Relaxed structures from a DFT study of an adlayer of SiH on Si-terminated IrSi(011) (axes b < a < c)

They can include metastable forms and reference structures, such as a clean host or a free molecule. Learned potentials proposed many of the starting structures, and made any amorphous part.

A slab (H12Ir48Si60), relaxed in rev-vdW-DF2 with the first 48 atoms held:
120
Lattice="13.176 0 0 -5.5698 11.9409 0 0 0 25" pbc="T T F"
Si 6.923 2.416 6
Si -0.296 2.818 6
Si 2.237 5.401 6
Si 8.194 5.803 6
Si -2.449 8.386 6
Si 3.507 8.788 6
Si 6.04 11.371 6
Si -1.179 11.774 6
Ir 0.398 0.6 6.788
Ir 4.62 2.107 6.788
Ir 8.888 3.585 6.788
Ir -0.066 5.092 6.788
Ir 4.201 6.571 6.788
Ir 8.423 8.078 6.788
Ir -0.485 9.556 6.788
Ir 3.737 11.063 6.788
Ir 6.696 0.194 7.05
Ir 10.963 1.672 7.05
Ir 2.009 3.179 7.05
Ir 6.277 4.657 7.05
Ir -2.677 6.164 7.05
Ir 1.59 7.643 7.05
Ir 5.812 9.15 7.05
Ir -3.096 10.628 7.05
Si 2.703 0.961 7.837
Si 8.66 1.364 7.837
Si 11.193 3.947 7.837
Si 3.973 4.349 7.837
Si 6.506 6.932 7.837
Si -0.713 7.334 7.837
Si 1.82 9.917 7.837
Si 7.777 10.319 7.837
Si 12.434 0.724 8.916
Si 5.215 1.126 8.916
Si 7.747 3.709 8.916
Si 0.528 4.111 8.916
Si 3.061 6.694 8.916
Si 9.018 7.096 8.916
Si -1.625 9.68 8.916
Si 4.331 10.082 8.916
Ir 10.131 0.415 9.704
Ir 1.222 1.894 9.704
Ir 5.444 3.401 9.704
Ir 9.712 4.879 9.704
Ir 0.758 6.386 9.704
Ir 5.025 7.864 9.704
Ir -3.929 9.371 9.704
Ir 0.339 10.849 9.704
Ir 2.436 8.965 9.94
Ir 3.321 0.013 10.004
Ir 7.524 1.478 9.951
Ir 2.853 4.509 9.995
Ir 7.137 5.985 10.012
Ir -1.845 7.47 10.017
Ir 6.648 10.469 9.979
Ir 11.779 2.983 10.06
Si 3.515 2.294 10.699
Si -1.195 5.265 10.72
Si 4.859 5.636 10.683
Si 7.291 8.273 10.685
Si 0.144 8.631 10.659
Si 2.655 11.22 10.747
Si -4.535 11.617 10.678
Si 9.456 2.622 10.843
Si 0.072 1.956 11.848
Si 6.096 2.396 11.811
Si 1.285 5.367 11.829
Si 3.882 7.979 11.781
Si -3.358 8.356 11.767
Si -0.832 10.967 11.83
Si 5.139 11.382 11.832
Si 8.597 4.964 11.862
Ir 1.532 7.682 12.461
Ir 6.739 0.158 12.619
Ir 2.001 3.177 12.607
Ir -3.119 10.641 12.623
Ir 6.292 4.685 12.664
Ir 3.563 5.717 12.723
Ir 5.833 9.138 12.657
Ir 4.057 1.195 12.774
Ir 10.982 1.677 12.813
Ir -2.664 6.169 12.833
Ir 7.895 7.158 12.752
Ir -1.094 8.688 12.819
Ir 7.391 11.608 12.752
Ir -0.607 4.189 12.874
Ir 3.239 10.146 12.948
Ir 8.349 2.754 13.175
Si 4.273 3.552 13.384
Si 0.926 9.822 13.422
Si 5.619 6.884 13.499
Si 8.121 9.463 13.511
Si 10.317 3.938 13.6
Si -0.358 6.484 13.639
Si 9.15 0.426 13.71
Si 1.828 0.852 13.671
Si 9.417 7.314 14.627
Si -2.59 9.401 14.595
Si 12.003 0.648 14.716
Si 6.607 3.544 14.726
Si 0.917 3.659 14.67
Si 4.496 8.977 14.665
Si 1.356 7.355 14.904
Si 6.265 0.31 14.993
Si 3.596 6.713 14.976
Si 4.656 1.95 15.076
Si 8.193 1.487 15.46
H 1.464 4.748 15.556
H 1.038 8.65 15.629
H 5.606 11.704 15.611
Si 0.754 1.559 15.669
H 0.302 10.976 15.716
H -2.279 10.05 15.912
H 6.757 4.304 16.012
H 9.06 6.753 15.975
H 5.096 9.439 15.964
H 3.694 2.164 16.208
H 4.1 5.941 16.164
H 8.832 2.01 16.715
H 1.148 1.268 17.087

A slab (H12Ir48Si60), relaxed in rev-vdW-DF2 with the first 48 atoms held:
120
Lattice="13.176 0 0 -5.5698 11.9409 0 0 0 25" pbc="T T F"
Si 6.923 2.416 6
Si -0.296 2.818 6
Si 2.237 5.401 6
Si 8.194 5.803 6
Si -2.449 8.386 6
Si 3.507 8.788 6
Si 6.04 11.371 6
Si -1.179 11.774 6
Ir 0.398 0.6 6.788
Ir 4.62 2.107 6.788
Ir 8.888 3.585 6.788
Ir -0.066 5.092 6.788
Ir 4.201 6.571 6.788
Ir 8.423 8.078 6.788
Ir -0.485 9.556 6.788
Ir 3.737 11.063 6.788
Ir 6.696 0.194 7.05
Ir 10.963 1.672 7.05
Ir 2.009 3.179 7.05
Ir 6.277 4.657 7.05
Ir -2.677 6.164 7.05
Ir 1.59 7.643 7.05
Ir 5.812 9.15 7.05
Ir -3.096 10.628 7.05
Si 2.703 0.961 7.837
Si 8.66 1.364 7.837
Si 11.193 3.947 7.837
Si 3.973 4.349 7.837
Si 6.506 6.932 7.837
Si -0.713 7.334 7.837
Si 1.82 9.917 7.837
Si 7.777 10.319 7.837
Si 12.434 0.724 8.916
Si 5.215 1.126 8.916
Si 7.747 3.709 8.916
Si 0.528 4.111 8.916
Si 3.061 6.694 8.916
Si 9.018 7.096 8.916
Si -1.625 9.68 8.916
Si 4.331 10.082 8.916
Ir 10.131 0.415 9.704
Ir 1.222 1.894 9.704
Ir 5.444 3.401 9.704
Ir 9.712 4.879 9.704
Ir 0.758 6.386 9.704
Ir 5.025 7.864 9.704
Ir -3.929 9.371 9.704
Ir 0.339 10.849 9.704
Ir 7.532 1.483 9.918
Ir -1.867 7.447 9.908
Ir 2.398 8.941 9.932
Ir 3.313 0.016 9.991
Ir 2.867 4.494 10.008
Ir 7.146 6.01 9.976
Ir 6.649 10.483 9.998
Ir -1.385 2.987 10.068
Si -1.182 5.275 10.704
Si 4.859 5.65 10.695
Si 7.311 8.285 10.71
Si -4.534 11.629 10.688
Si 3.526 2.28 10.755
Si 9.46 2.635 10.798
Si 0.051 8.642 10.789
Si 2.67 11.176 10.776
Si 6.058 2.455 11.794
Si 8.622 5.029 11.835
Si 1.406 5.346 11.794
Si 3.882 7.993 11.769
Si -3.289 8.413 11.783
Si -0.836 10.987 11.808
Si 0.125 2.003 11.879
Si 5.114 11.439 11.869
Ir 6.756 0.233 12.443
Ir 6.342 4.736 12.503
Ir 1.56 7.684 12.51
Ir 5.79 9.213 12.636
Ir -3.094 10.711 12.625
Ir 2.074 3.2 12.72
Ir -2.568 6.211 12.665
Ir 3.628 5.678 12.772
Ir 7.938 7.224 12.792
Ir 7.388 11.673 12.771
Ir 4.138 1.246 12.906
Ir 10.958 1.688 12.893
Ir -0.553 4.211 12.898
Ir 8.366 2.82 13.023
Ir -1.043 8.789 13.178
Ir 3.125 10.194 13.203
Si -0.236 6.5 13.374
Si 10.335 3.971 13.526
Si 5.703 6.889 13.498
Si 8.092 9.579 13.552
Si 1.861 0.937 13.731
Si 4.41 3.543 13.702
Si 0.781 10.194 13.71
Si 8.993 0.554 13.805
Si 5.645 0.623 14.641
Si 2.358 8.263 14.648
Si 0.974 3.77 14.733
Si 6.59 3.801 14.672
Si 4.727 9.1 14.683
Si -2.738 9.714 14.702
Si 12.019 0.694 14.759
Si -2.291 7.258 14.798
Si 3.959 6.587 15.002
Si 8.629 7.824 15.029
H 0.209 10.979 15.148
Si 7.618 1.671 15.34
H 1.441 4.93 15.582
Si 0.76 1.65 15.715
H 5.648 11.734 15.67
H 6.939 4.72 15.809
H 1.539 8.456 15.89
H -1.686 6.69 16.048
H -2.59 10.36 16.046
H 5.164 9.411 16.079
H 4.167 6.021 16.371
H 7.968 7.843 16.375
H 8.019 2.113 16.724
H 1.159 1.34 17.13

A slab (H12Ir48Si60), relaxed in rev-vdW-DF2 with the first 48 atoms held:
120
Lattice="13.176 0 0 -5.5698 11.9409 0 0 0 25" pbc="T T F"
Si 6.923 2.416 6
Si -0.296 2.818 6
Si 2.237 5.401 6
Si 8.194 5.803 6
Si -2.449 8.386 6
Si 3.507 8.788 6
Si 6.04 11.371 6
Si -1.179 11.774 6
Ir 0.398 0.6 6.788
Ir 4.62 2.107 6.788
Ir 8.888 3.585 6.788
Ir -0.066 5.092 6.788
Ir 4.201 6.571 6.788
Ir 8.423 8.078 6.788
Ir -0.485 9.556 6.788
Ir 3.737 11.063 6.788
Ir 6.696 0.194 7.05
Ir 10.963 1.672 7.05
Ir 2.009 3.179 7.05
Ir 6.277 4.657 7.05
Ir -2.677 6.164 7.05
Ir 1.59 7.643 7.05
Ir 5.812 9.15 7.05
Ir -3.096 10.628 7.05
Si 2.703 0.961 7.837
Si 8.66 1.364 7.837
Si 11.193 3.947 7.837
Si 3.973 4.349 7.837
Si 6.506 6.932 7.837
Si -0.713 7.334 7.837
Si 1.82 9.917 7.837
Si 7.777 10.319 7.837
Si 12.434 0.724 8.916
Si 5.215 1.126 8.916
Si 7.747 3.709 8.916
Si 0.528 4.111 8.916
Si 3.061 6.694 8.916
Si 9.018 7.096 8.916
Si -1.625 9.68 8.916
Si 4.331 10.082 8.916
Ir 10.131 0.415 9.704
Ir 1.222 1.894 9.704
Ir 5.444 3.401 9.704
Ir 9.712 4.879 9.704
Ir 0.758 6.386 9.704
Ir 5.025 7.864 9.704
Ir -3.929 9.371 9.704
Ir 0.339 10.849 9.704
Ir 7.523 1.496 9.925
Ir 2.431 8.959 9.929
Ir -2.291 11.9 9.91
Ir 11.772 2.976 9.957
Ir 2.868 4.51 9.97
Ir 7.142 6 10.013
Ir -1.842 7.46 10.034
Ir 6.663 10.479 10.002
Si 4.861 5.635 10.669
Si 7.303 8.282 10.694
Si 0.131 8.643 10.67
Si 2.663 11.219 10.709
Si -4.537 11.62 10.739
Si 3.568 2.195 10.791
Si 9.443 2.675 10.781
Si -1.19 5.221 10.788
Si 0.053 2.003 11.799
Si 1.276 5.397 11.824
Si 3.894 8.037 11.779
Si -3.331 8.409 11.784
Si -0.892 11.107 11.811
Si 5.168 11.325 11.82
Si 6.056 2.449 11.856
Si 8.639 4.989 11.884
Ir 2.075 3.202 12.423
Ir 6.77 0.169 12.463
Ir 10.899 1.659 12.515
Ir 1.531 7.718 12.473
Ir 6.297 4.737 12.637
Ir 3.554 5.778 12.694
Ir 5.878 9.182 12.699
Ir -3.102 10.733 12.661
Ir 7.933 7.202 12.765
Ir -1.102 8.723 12.836
Ir -2.648 6.175 12.893
Ir 7.434 11.751 12.905
Ir -0.57 4.207 12.953
Ir 3.251 10.158 12.964
Ir 8.357 2.766 13.078
Ir 4.199 1.301 13.157
Si 0.917 9.88 13.369
Si 5.636 6.915 13.471
Si 4.19 3.703 13.553
Si 8.149 9.527 13.551
Si 9.132 0.469 13.684
Si 1.829 1.037 13.732
Si -0.335 6.5 13.678
Si 10.293 3.953 13.816
Si 1.071 3.132 14.608
Si -2.577 9.437 14.619
Si 5.856 0.37 14.72
Si 11.737 0.859 14.656
Si 6.865 3.812 14.74
Si 9.441 7.354 14.654
Si 4.492 9.006 14.675
Si 1.392 7.365 14.921
Si 3.63 6.728 14.971
Si 7.845 1.471 15.29
Si -1.285 3.099 15.307
Si 4.915 2.538 15.365
H -0.025 11.045 15.486
H 5.488 11.834 15.591
H 1.77 3.906 15.691
H 1.088 8.627 15.696
H 7.427 4.658 15.845
H -2.251 10.057 15.945
H 9.032 6.836 16.003
H 5.049 9.505 15.979
H 4.169 5.933 16.127
H 8.202 2.038 16.64
H -0.995 3.734 16.644
H 4.312 2.481 16.732

A slab (H16Ir48Si64), relaxed in rev-vdW-DF2 with the first 48 atoms held:
128
Lattice="13.176 0 0 -5.5698 11.9409 0 0 0 25" pbc="T T F"
Si 6.923 2.416 6
Si -0.296 2.818 6
Si 2.237 5.401 6
Si 8.194 5.803 6
Si -2.449 8.386 6
Si 3.507 8.788 6
Si 6.04 11.371 6
Si -1.179 11.774 6
Ir 0.398 0.6 6.788
Ir 4.62 2.107 6.788
Ir 8.888 3.585 6.788
Ir -0.066 5.092 6.788
Ir 4.201 6.571 6.788
Ir 8.423 8.078 6.788
Ir -0.485 9.556 6.788
Ir 3.737 11.063 6.788
Ir 6.696 0.194 7.05
Ir 10.963 1.672 7.05
Ir 2.009 3.179 7.05
Ir 6.277 4.657 7.05
Ir -2.677 6.164 7.05
Ir 1.59 7.643 7.05
Ir 5.812 9.15 7.05
Ir -3.096 10.628 7.05
Si 2.703 0.961 7.837
Si 8.66 1.364 7.837
Si 11.193 3.947 7.837
Si 3.973 4.349 7.837
Si 6.506 6.932 7.837
Si -0.713 7.334 7.837
Si 1.82 9.917 7.837
Si 7.777 10.319 7.837
Si 12.434 0.724 8.916
Si 5.215 1.126 8.916
Si 7.747 3.709 8.916
Si 0.528 4.111 8.916
Si 3.061 6.694 8.916
Si 9.018 7.096 8.916
Si -1.625 9.68 8.916
Si 4.331 10.082 8.916
Ir 10.131 0.415 9.704
Ir 1.222 1.894 9.704
Ir 5.444 3.401 9.704
Ir 9.712 4.879 9.704
Ir 0.758 6.386 9.704
Ir 5.025 7.864 9.704
Ir -3.929 9.371 9.704
Ir 0.339 10.849 9.704
Ir 7.107 5.954 9.92
Ir -1.846 7.463 9.911
Ir 2.404 8.947 9.94
Ir 3.328 0.035 9.985
Ir 7.524 1.461 9.951
Ir 11.779 2.969 9.967
Ir 2.853 4.526 10.014
Ir 6.653 10.44 9.985
Si -4.53 11.621 10.639
Si 3.496 2.315 10.7
Si -1.146 5.232 10.735
Si 4.859 5.66 10.697
Si 0.087 8.632 10.731
Si 9.443 2.67 10.821
Si 2.645 11.189 10.818
Si 7.353 8.178 10.852
Si 0.101 2.056 11.835
Si 6.133 2.423 11.788
Si 8.557 5.099 11.84
Si 3.889 8.022 11.777
Si -3.371 8.43 11.806
Si -0.808 11.04 11.795
Si 5.119 11.376 11.814
Si 1.316 5.413 11.853
Ir -2.608 6.186 12.475
Ir 6.316 4.786 12.585
Ir 1.56 7.736 12.605
Ir 5.873 9.168 12.638
Ir -3.094 10.729 12.565
Ir 6.782 0.239 12.71
Ir 10.971 1.747 12.656
Ir 2.021 3.225 12.683
Ir 3.58 5.754 12.745
Ir 7.36 11.666 12.662
Ir 4.098 1.251 12.773
Ir -0.567 4.31 12.989
Ir -1.088 8.756 12.954
Ir 8.334 2.829 13.103
Ir 3.257 10.209 13.147
Ir 8.1 7.382 13.313
Si 4.33 3.598 13.364
Si 0.854 9.982 13.382
Si 5.753 6.922 13.546
Si 1.833 0.886 13.621
Si 9.188 0.566 13.737
Si 10.265 4.071 13.666
Si -0.254 6.596 13.744
Si 8.076 9.743 13.791
Si -2.817 7.405 14.493
Si 12.038 0.768 14.611
Si 6.613 3.624 14.675
Si 2.394 8.374 14.744
Si 4.784 9.117 14.698
Si -2.444 9.868 14.676
Si 0.984 3.72 14.796
Si 4.689 1.936 15.048
Si 3.913 6.626 14.974
Si 6.416 0.415 15.124
Si 8.27 1.734 15.457
Si -1.481 4.122 15.471
H 5.637 11.821 15.511
Si 0.837 1.547 15.646
H 1.561 4.851 15.614
H -1.652 10.627 15.703
Si 7.929 7.173 15.775
H 6.693 4.437 15.937
Si -1.244 6.387 15.9
H 0.6 11.1 15.925
H 1.591 8.656 15.979
Si 8.749 9.353 16.01
H 3.687 2.234 16.131
H 5.276 9.434 16.074
H 4.139 5.989 16.31
H 6.56 7.165 16.398
H 11.541 3.003 16.467
H 8.663 6.087 16.518
H 8.933 2.317 16.672
H 1.105 1.133 17.063
H -0.865 7.035 17.199
H -4.437 10.288 17.2

A slab (H16Ir48Si64), relaxed in rev-vdW-DF2 with the first 48 atoms held:
128
Lattice="13.176 0 0 -5.5698 11.9409 0 0 0 25" pbc="T T F"
Si 6.923 2.416 6
Si -0.296 2.818 6
Si 2.237 5.401 6
Si 8.194 5.803 6
Si -2.449 8.386 6
Si 3.507 8.788 6
Si 6.04 11.371 6
Si -1.179 11.774 6
Ir 0.398 0.6 6.788
Ir 4.62 2.107 6.788
Ir 8.888 3.585 6.788
Ir -0.066 5.092 6.788
Ir 4.201 6.571 6.788
Ir 8.423 8.078 6.788
Ir -0.485 9.556 6.788
Ir 3.737 11.063 6.788
Ir 6.696 0.194 7.05
Ir 10.963 1.672 7.05
Ir 2.009 3.179 7.05
Ir 6.277 4.657 7.05
Ir -2.677 6.164 7.05
Ir 1.59 7.643 7.05
Ir 5.812 9.15 7.05
Ir -3.096 10.628 7.05
Si 2.703 0.961 7.837
Si 8.66 1.364 7.837
Si 11.193 3.947 7.837
Si 3.973 4.349 7.837
Si 6.506 6.932 7.837
Si -0.713 7.334 7.837
Si 1.82 9.917 7.837
Si 7.777 10.319 7.837
Si 12.434 0.724 8.916
Si 5.215 1.126 8.916
Si 7.747 3.709 8.916
Si 0.528 4.111 8.916
Si 3.061 6.694 8.916
Si 9.018 7.096 8.916
Si -1.625 9.68 8.916
Si 4.331 10.082 8.916
Ir 10.131 0.415 9.704
Ir 1.222 1.894 9.704
Ir 5.444 3.401 9.704
Ir 9.712 4.879 9.704
Ir 0.758 6.386 9.704
Ir 5.025 7.864 9.704
Ir -3.929 9.371 9.704
Ir 0.339 10.849 9.704
Ir 2.831 4.459 9.898
Ir -1.869 7.458 9.915
Ir -2.247 11.939 9.943
Ir 7.517 1.497 9.989
Ir -1.366 2.983 9.993
Ir 7.108 5.963 9.991
Ir 2.433 8.939 9.976
Ir 6.64 10.465 10.003
Si 0.144 8.616 10.646
Si 9.519 2.641 10.67
Si -1.189 5.276 10.651
Si 4.798 5.623 10.722
Si 7.279 8.255 10.748
Si 2.588 11.241 10.735
Si -4.528 11.609 10.673
Si 3.515 2.256 10.769
Si 1.417 5.362 11.749
Si 0.097 1.954 11.825
Si 8.571 4.911 11.835
Si -3.398 8.3 11.833
Si -0.764 10.956 11.838
Si 5.087 11.277 11.849
Si 5.956 2.323 11.856
Si 3.966 7.924 11.887
Ir -3.142 10.545 12.458
Ir 10.922 1.621 12.613
Ir 2.094 3.208 12.558
Ir -2.635 6.123 12.598
Ir -1.064 8.662 12.616
Ir 8.245 2.653 12.717
Ir -0.625 4.084 12.696
Ir 6.273 4.62 12.661
Ir 7.866 7.055 12.739
Ir 1.607 7.6 12.696
Ir 3.118 10.034 12.711
Ir 6.695 0.21 12.774
Ir 5.881 9.16 12.754
Ir 7.404 11.667 12.776
Ir 3.647 5.686 12.85
Ir 3.934 1.078 12.962
Si -0.347 6.434 13.221
Si 8.985 0.526 13.583
Si 4.4 3.488 13.584
Si 10.325 3.773 13.595
Si 8.181 9.547 13.591
Si 0.859 9.79 13.586
Si 1.649 1.096 13.704
Si 5.667 6.809 13.687
Si -2.161 11.089 14.547
Si 11.913 0.902 14.648
Si 7.517 4.036 14.606
Si 2.38 4.602 14.777
Si 2.53 7.08 14.832
Si 0.131 4.145 14.98
Si -2.743 6.641 14.985
Si 8.49 7.832 15.013
Si 3.615 10.711 15.007
Si 5.554 9.533 15.141
Si 6.44 0.59 15.183
Si 4.563 1.883 15.188
Si 0.565 1.931 15.624
Si 9.594 4.584 15.636
Si -0.125 10.442 15.573
H 11.023 0.344 15.72
H 6.716 3.428 15.731
H -1.519 7.15 15.706
Si 4.714 7.439 15.707
H -3.187 11.259 15.652
H 1.519 7.217 15.95
H 3.047 4.129 16.035
H -0.667 4.884 16.026
H 6.636 10.067 16.037
H 7.558 1.036 16.083
H 7.538 7.52 16.132
H 2.589 10.459 16.079
H 3.562 1.791 16.302
H -0.259 9.649 16.841
H 0.857 1.561 17.047
H 9.705 3.882 16.96
H 4.916 6.718 17.011

A slab (H16Ir48Si64), relaxed in rev-vdW-DF2 with the first 48 atoms held:
128
Lattice="13.176 0 0 -5.5698 11.9409 0 0 0 25" pbc="T T F"
Si 6.923 2.416 6
Si -0.296 2.818 6
Si 2.237 5.401 6
Si 8.194 5.803 6
Si -2.449 8.386 6
Si 3.507 8.788 6
Si 6.04 11.371 6
Si -1.179 11.774 6
Ir 0.398 0.6 6.788
Ir 4.62 2.107 6.788
Ir 8.888 3.585 6.788
Ir -0.066 5.092 6.788
Ir 4.201 6.571 6.788
Ir 8.423 8.078 6.788
Ir -0.485 9.556 6.788
Ir 3.737 11.063 6.788
Ir 6.696 0.194 7.05
Ir 10.963 1.672 7.05
Ir 2.009 3.179 7.05
Ir 6.277 4.657 7.05
Ir -2.677 6.164 7.05
Ir 1.59 7.643 7.05
Ir 5.812 9.15 7.05
Ir -3.096 10.628 7.05
Si 2.703 0.961 7.837
Si 8.66 1.364 7.837
Si 11.193 3.947 7.837
Si 3.973 4.349 7.837
Si 6.506 6.932 7.837
Si -0.713 7.334 7.837
Si 1.82 9.917 7.837
Si 7.777 10.319 7.837
Si 12.434 0.724 8.916
Si 5.215 1.126 8.916
Si 7.747 3.709 8.916
Si 0.528 4.111 8.916
Si 3.061 6.694 8.916
Si 9.018 7.096 8.916
Si -1.625 9.68 8.916
Si 4.331 10.082 8.916
Ir 10.131 0.415 9.704
Ir 1.222 1.894 9.704
Ir 5.444 3.401 9.704
Ir 9.712 4.879 9.704
Ir 0.758 6.386 9.704
Ir 5.025 7.864 9.704
Ir -3.929 9.371 9.704
Ir 0.339 10.849 9.704
Ir 7.52 1.477 9.945
Ir -1.857 7.432 9.934
Ir 3.337 0.031 9.988
Ir 11.771 2.962 9.967
Ir 2.864 4.524 10.01
Ir 7.145 5.995 10.017
Ir 2.407 8.958 9.989
Ir 6.649 10.469 9.975
Si -4.532 11.634 10.642
Si 3.51 2.31 10.687
Si 4.875 5.639 10.696
Si 7.306 8.277 10.718
Si -1.177 5.217 10.791
Si 0.082 8.624 10.765
Si 2.638 11.23 10.773
Si 9.457 2.654 10.856
Si 0.096 2.044 11.835
Si 6.147 2.447 11.801
Si 1.371 5.414 11.816
Si 3.876 8.041 11.779
Si -3.345 8.385 11.797
Si -0.733 11.022 11.823
Si 5.154 11.423 11.829
Si 8.649 5.018 11.899
Ir -3.089 10.677 12.51
Ir 2.034 3.217 12.641
Ir 5.852 9.184 12.64
Ir 6.822 0.277 12.703
Ir 4.087 1.207 12.735
Ir 11.023 1.768 12.729
Ir 6.322 4.717 12.693
Ir -2.572 6.285 12.717
Ir 1.588 7.737 12.686
Ir 7.403 11.632 12.708
Ir 3.614 5.756 12.78
Ir 7.906 7.19 12.831
Ir 3.29 10.226 13.008
Ir -0.535 4.318 13.07
Ir -0.984 8.854 13.052
Ir 8.408 2.855 13.185
Si 4.326 3.555 13.383
Si -0.265 6.58 13.448
Si 5.615 6.954 13.404
Si 1.002 9.995 13.517
Si 1.848 0.855 13.596
Si 8.108 9.551 13.638
Si 9.208 0.543 13.719
Si 10.313 4.101 13.826
Si -2.403 9.966 14.595
Si 12.068 0.734 14.653
Si 6.592 3.502 14.737
Si 4.561 9.023 14.689
Si 1.097 3.624 14.792
Si -2.306 7.481 14.805
Si 4.672 1.839 15.021
Si 3.674 6.743 15.035
Si 6.451 0.394 15.117
Si 1.458 7.409 15.132
Si 7.883 6.707 15.201
Si 8.332 1.666 15.492
Si 0.895 1.469 15.648
Si -1.314 4.216 15.555
H 1.748 4.687 15.639
H 5.66 11.806 15.558
H 8.622 5.491 15.679
H 1.156 8.72 15.827
Si 8.92 8.704 15.771
H -2.069 10.751 15.828
H 0.622 11.019 15.838
H 6.594 6.74 15.99
H 5.204 9.474 15.973
H 3.699 2.121 16.135
H 6.582 4.228 16.052
Si -0.681 6.399 16.131
H 4.256 5.971 16.186
H -1.322 3.129 16.598
H 9.015 2.202 16.717
H 1.227 1.04 17.048
H -4.024 9.293 17.138
H -0.565 6.904 17.542

A slab (H16Ir48Si64), relaxed in rev-vdW-DF2 with the first 48 atoms held:
128
Lattice="13.176 0 0 -5.5698 11.9409 0 0 0 25" pbc="T T F"
Si 6.923 2.416 6
Si -0.296 2.818 6
Si 2.237 5.401 6
Si 8.194 5.803 6
Si -2.449 8.386 6
Si 3.507 8.788 6
Si 6.04 11.371 6
Si -1.179 11.774 6
Ir 0.398 0.6 6.788
Ir 4.62 2.107 6.788
Ir 8.888 3.585 6.788
Ir -0.066 5.092 6.788
Ir 4.201 6.571 6.788
Ir 8.423 8.078 6.788
Ir -0.485 9.556 6.788
Ir 3.737 11.063 6.788
Ir 6.696 0.194 7.05
Ir 10.963 1.672 7.05
Ir 2.009 3.179 7.05
Ir 6.277 4.657 7.05
Ir -2.677 6.164 7.05
Ir 1.59 7.643 7.05
Ir 5.812 9.15 7.05
Ir -3.096 10.628 7.05
Si 2.703 0.961 7.837
Si 8.66 1.364 7.837
Si 11.193 3.947 7.837
Si 3.973 4.349 7.837
Si 6.506 6.932 7.837
Si -0.713 7.334 7.837
Si 1.82 9.917 7.837
Si 7.777 10.319 7.837
Si 12.434 0.724 8.916
Si 5.215 1.126 8.916
Si 7.747 3.709 8.916
Si 0.528 4.111 8.916
Si 3.061 6.694 8.916
Si 9.018 7.096 8.916
Si -1.625 9.68 8.916
Si 4.331 10.082 8.916
Ir 10.131 0.415 9.704
Ir 1.222 1.894 9.704
Ir 5.444 3.401 9.704
Ir 9.712 4.879 9.704
Ir 0.758 6.386 9.704
Ir 5.025 7.864 9.704
Ir -3.929 9.371 9.704
Ir 0.339 10.849 9.704
Ir 7.525 1.516 9.912
Ir 2.858 4.464 9.919
Ir -1.822 7.468 9.936
Ir 6.651 10.485 9.945
Ir 11.786 2.96 9.98
Ir 2.435 8.978 10.03
Ir -2.291 11.911 9.959
Ir 7.124 6.012 10.067
Si 7.29 8.324 10.745
Si 2.643 11.28 10.655
Si 3.553 2.225 10.802
Si 9.533 2.624 10.759
Si -1.129 5.22 10.797
Si 4.807 5.641 10.758
Si 0.087 8.644 10.852
Si -4.557 11.623 10.851
Si 6.129 2.548 11.787
Si 8.636 5.038 11.841
Si 1.492 5.51 11.752
Si -3.233 8.511 11.802
Si -0.782 11.083 11.849
Si 0.094 2.123 11.868
Si 4.05 8.063 11.862
Si 5.262 11.551 11.863
Ir 6.793 0.3 12.558
Ir 2.135 3.347 12.608
Ir -2.529 6.251 12.583
Ir 1.649 7.771 12.696
Ir 5.994 9.325 12.723
Ir 3.264 10.166 12.729
Ir 8.385 2.804 12.783
Ir 6.361 4.78 12.776
Ir 7.957 7.184 12.801
Ir 3.72 5.882 12.884
Ir -2.94 10.91 12.875
Ir 11.066 1.884 12.981
Ir 7.495 11.801 13.076
Ir 4.269 1.411 13.204
Ir -0.487 4.316 13.209
Ir -1.085 8.802 13.226
Si 4.422 3.69 13.432
Si -0.218 6.596 13.388
Si 9.002 0.545 13.534
Si 8.26 9.505 13.54
Si 1.099 10.046 13.616
Si 1.9 1.22 13.651
Si 10.213 4.127 13.716
Si 5.724 7.051 13.68
Si 6.283 1.448 14.611
Si 1.462 4.483 14.643
Si -2.354 7.217 14.802
Si 6.78 3.765 14.944
Si 2.109 6.779 14.883
Si -3.056 9.546 14.907
Si 6.209 10.639 14.924
Si -0.958 2.806 15.027
Si 3.991 9.712 14.962
Si -1.732 11.832 15.007
Si 8.532 6.832 15.105
Si 10.573 0.74 15.172
Si 0.361 0.939 15.285
Si -0.328 10.003 15.34
Si 4.328 7.421 15.505
Si 8.887 4.555 15.63
H 6.466 0.69 15.906
H -1.461 6.649 15.871
H 1.611 3.751 15.957
H 5.788 4.173 16.028
H 1.307 7.37 16.027
H 6.906 10.115 16.145
H 3.233 10.423 16.068
H 7.861 7.635 16.191
H 3.174 0.319 16.279
H -1.542 3.337 16.302
H -3.172 9.924 16.356
H 10.136 1.298 16.496
H 0.673 0.252 16.573
H -0.259 9.262 16.636
H 4.702 7.02 16.906
H 9.374 4.253 17.018
